Relaxed surfaces of GaWIr (F-43m)

Miller indices refer to the conventional cell with roughly a = 5.9 Å. A slab's termination, or an adsorbate's site, needn't be the most stable one. Unless it was free, the lattice is the bulk crystal's, which may come from another functional.

A (111) slab (5 Ga, 5 Ir and 5 W atoms), relaxed in r2SCAN with the first 7 atoms held:
15
Lattice="4.1746 0 0 -2.0873 3.6153 0 0 0 30.0784" pbc="T T F"
Ir 0 0 11.631
Ga 0 2.41 12.483
W 0 0 14.187
Ir 0 2.41 15.039
Ga 2.087 1.205 15.891
W 0 2.41 17.596
Ir 2.087 1.205 18.448
W 0 2.41 7.494
Ir 2.087 1.205 8.215
Ga 0 0 9.053
W 2.087 1.205 10.797
Ga 0 0 19.265
W 2.087 1.205 21.051
Ir 0 0 21.761
Ga 0 2.41 22.412

A (311) slab (9 Ga, 9 Ir and 9 W atoms), relaxed in r2SCAN with the first 12 atoms held:
27
Lattice="4.1746 0 0 -2.0873 6.9228 0 0 0 30.3155" pbc="T T F"
Ga 0 3.776 11.82
Ir 0 1.259 12.265
W 2.087 5.664 12.71
Ga 2.087 0.629 13.6
Ir 0 5.035 14.045
W 0 2.517 14.49
Ga 2.087 4.405 15.38
Ir 2.087 1.888 15.825
W 0 6.293 16.27
Ga 0 1.259 17.16
Ir 2.087 5.664 17.605
W 2.087 3.147 18.05
Ga 2.087 3.567 7.892
Ir 2.087 0.928 8.673
W 0 5.126 9.123
W 0 2.576 9.275
Ga 2.087 6.903 9.884
Ir 2.087 4.453 10.477
W 2.087 1.9 10.929
Ga 0 5.001 18.914
Ir 0 2.492 19.384
W 2.087 6.919 19.86
Ga 2.087 1.747 20.686
Ir 0 6.179 21.106
W 0 3.686 21.635
Ga 2.087 5.459 22.294
Ir 2.087 3.032 22.803

A (331) slab (20 Ga, 20 Ir and 20 W atoms), relaxed in r2SCAN with the first 22 atoms held:
60
Lattice="8.3492 0 0 2.0873 9.0983 0 0 0 28.2842" pbc="T T F"
Ir 2.087 2.394 11.772
Ir 6.262 2.394 11.772
Ga 4.175 0.958 12.11
Ga 8.349 0.958 12.11
W 2.087 7.183 12.788
W 6.262 7.183 12.788
Ir 4.175 5.746 13.126
Ir 8.349 5.746 13.126
Ga 2.087 4.31 13.465
Ga 6.262 4.31 13.465
W 2.087 1.437 14.142
W 6.262 1.437 14.142
Ir 0 0 14.481
Ir 4.175 0 14.481
Ga 4.175 7.662 14.819
Ga 8.349 7.662 14.819
W 4.175 4.789 15.497
W 8.349 4.789 15.497
Ir 2.087 3.352 15.835
Ir 6.262 3.352 15.835
Ga 4.175 1.915 16.174
Ga 8.349 1.915 16.174
Ga 2.085 8.72 7.836
Ga 6.264 8.812 7.836
Ir 2.024 1.148 7.857
Ir 6.323 1.136 7.869
W 2.16 6.198 8.803
W 6.197 6.256 8.796
Ga 6.484 3.354 9.048
Ga 1.855 3.349 9.083
Ir 4.188 4.74 9.079
Ir 8.337 4.955 9.127
W 4.174 2.165 9.458
W 2.028 0.406 10.063
W 6.327 0.403 10.076
Ir 2.107 8.049 10.447
Ir 6.247 8.136 10.405
Ga 4.199 6.633 10.752
Ga 8.326 6.733 10.801
W 8.347 3.829 11.38
W 4.177 3.809 11.501
W 6.263 8.149 16.8
W 2.086 8.141 16.891
Ir 4.179 6.719 17.201
Ir 8.345 6.718 17.202
Ga 6.263 5.257 17.414
Ga 2.087 5.269 17.486
W 2.117 2.35 18.284
W 6.233 2.366 18.298
Ir 8.354 0.986 18.495
Ir 4.172 0.916 18.599
Ga 3.992 8.658 19.202
Ga 8.526 8.662 19.184
W 6.258 7.414 19.293
W 4.15 5.826 19.525
W 8.374 5.828 19.526
Ir 6.26 4.474 19.739
Ir 2.091 4.395 19.805
Ga 4.198 3.058 20.028
Ga 8.329 3.062 19.994

A (210) slab (20 Ga, 20 Ir and 20 W atoms), relaxed in r2SCAN:
60
Lattice="5.9038 0 0 0 13.2012 0 0 0 27.9412" pbc="T T F"
Ga 2.079 11.081 7.876
Ir 1.532 8.697 8.076
Ir 4.496 2.072 8.192
Ga 2.915 6.682 8.338
Ga 0.065 13.17 8.537
W 5.899 6.637 8.746
W 3.037 0.138 8.754
W 4.282 4.647 9.083
Ir 1.426 4.68 9.367
Ir 4.288 11.328 9.418
Ga 5.818 9.353 9.896
W 0.044 2.628 10.028
Ga 2.826 2.633 10.009
W 2.923 9.229 9.972
Ir 4.428 7.263 10.636
Ir 1.493 0.624 10.69
W 2.932 5.303 11.329
W 5.874 11.869 11.288
Ga 0.022 5.306 11.373
Ga 2.904 11.863 11.399
Ir 4.426 3.325 11.969
Ir 1.429 9.887 11.967
Ga 5.886 1.306 12.644
Ga 2.912 7.909 12.618
W 5.86 7.932 12.633
W 2.952 1.327 12.659
Ir 4.413 12.54 13.33
Ir 1.424 5.951 13.354
Ga 2.934 3.965 13.969
W 5.878 3.964 13.986
W 2.926 10.557 13.955
Ga 5.886 10.556 13.972
Ir 1.461 1.981 14.611
Ir 4.376 8.571 14.587
Ga 2.934 0.014 15.297
W 2.908 6.589 15.309
Ga 5.864 6.612 15.323
W 0 13.194 15.282
Ir 4.381 4.634 15.974
Ir 1.474 11.196 15.973
Ga 5.856 2.659 16.542
Ga 2.974 9.215 16.568
W 5.884 9.218 16.613
W 2.922 2.653 16.653
Ir 4.445 0.696 17.252
Ir 1.476 7.259 17.305
W 2.996 11.893 17.913
Ga 5.778 11.888 17.933
Ga 2.866 5.168 18.045
W 5.875 5.293 17.969
Ir 1.336 3.194 18.523
Ir 4.378 9.841 18.574
W 1.33 9.874 18.858
W 0.085 1.182 19.187
W 2.947 7.884 19.195
Ga 3.017 1.351 19.404
Ga 5.867 7.839 19.603
Ir 1.544 12.45 19.749
Ir 4.484 5.825 19.865
Ga 5.031 3.44 20.065

A (211) slab (10 Ga, 10 Ir and 10 W atoms), relaxed in r2SCAN with the first 9 atoms held:
30
Lattice="4.1746 0 0 0 10.2256 0 0 0 26.791" pbc="T T F"
Ir 0 0.852 12.19
Ga 0 3.409 12.19
W 0 8.521 12.19
Ga 2.087 0 13.396
W 2.087 5.113 13.396
Ir 2.087 7.669 13.396
W 0 1.704 14.601
Ir 0 4.261 14.601
Ga 0 6.817 14.601
Ga 2.087 3.78 8.312
Ir 2.087 1.016 8.636
W 2.087 8.668 8.656
W 0 2.598 9.48
Ir 0 7.745 9.71
Ga 0 10.201 9.68
W 0 5.181 9.756
Ga 2.087 6.874 10.939
W 2.087 1.724 11.015
Ir 2.087 4.295 10.971
Ir 2.087 0.835 15.784
Ga 2.087 3.384 15.767
W 2.087 8.508 15.852
Ga 0 10.114 16.906
Ir 0 7.603 16.954
W 0 5.069 17.088
Ga 2.087 6.626 17.975
Ir 2.087 4.092 18.144
W 2.087 1.575 18.23
Ir 0 0.681 19.234
Ga 0 3.175 19.2
